Relaxed surfaces of Y3SeO4H (R-3m)

Miller indices refer to the conventional cell with roughly a = 3.8 Å, c = 63.8 Å. A slab's termination, or an adsorbate's site, needn't be the most stable one. Unless it was free, the lattice is the bulk crystal's, which may come from another functional.

A (0001) slab (2 H, 8 O, 2 Se and 6 Y atoms), relaxed in r2SCAN+rVV10:
18
Lattice="3.7758 0 0 -1.8879 3.27 0 0 0 36.3104" pbc="T T F"
H 0 0 7.685
O 0 0 8.644
Y 0 2.18 9.894
O 1.888 1.09 10.478
O 0 2.18 12.164
Y 1.888 1.09 12.747
Se 0 0 14.733
Y 0 2.18 16.72
O 1.888 1.09 17.297
O 0 2.18 19.013
Y 1.888 1.09 19.59
Se 0 0 21.577
Y 0 2.18 23.564
O 1.888 1.09 24.146
O 0 2.18 25.832
Y 1.888 1.09 26.416
O 0 0 27.666
H 0 0 28.626

A (0001) slab (4 H, 16 O, 4 Se and 12 Y atoms), relaxed in r2SCAN+rVV10 with the first 20 atoms held:
36
Lattice="3.7758 0 0 -1.8879 3.27 0 0 0 57.6282" pbc="T T F"
O 1.888 1.09 17.295
O 0 2.18 19.016
Y 1.888 1.09 19.593
Se 0 0 21.59
Y 0 2.18 23.587
O 1.888 1.09 24.168
O 0 2.18 25.859
Y 1.888 1.09 26.442
O 0 0 27.685
H 0 0 28.66
H 0 2.18 28.968
O 0 2.18 29.943
Y 1.888 1.09 31.186
O 0 0 31.769
O 1.888 1.09 33.46
Y 0 0 34.041
Se 0 2.18 36.038
Y 1.888 1.09 38.035
O 0 0 38.612
O 1.888 1.09 40.334
H 0 0 7.685
O 0 0 8.644
Y 0 2.18 9.894
O 1.888 1.09 10.478
O 0 2.18 12.164
Y 1.888 1.09 12.747
Se 0 0 14.733
Y 0 2.18 16.72
Y 0 0 40.908
Se 0 2.18 42.895
Y 1.888 1.09 44.881
O 0 0 45.464
O 1.888 1.09 47.15
Y 0 0 47.734
O 0 2.18 48.984
H 0 2.18 49.944
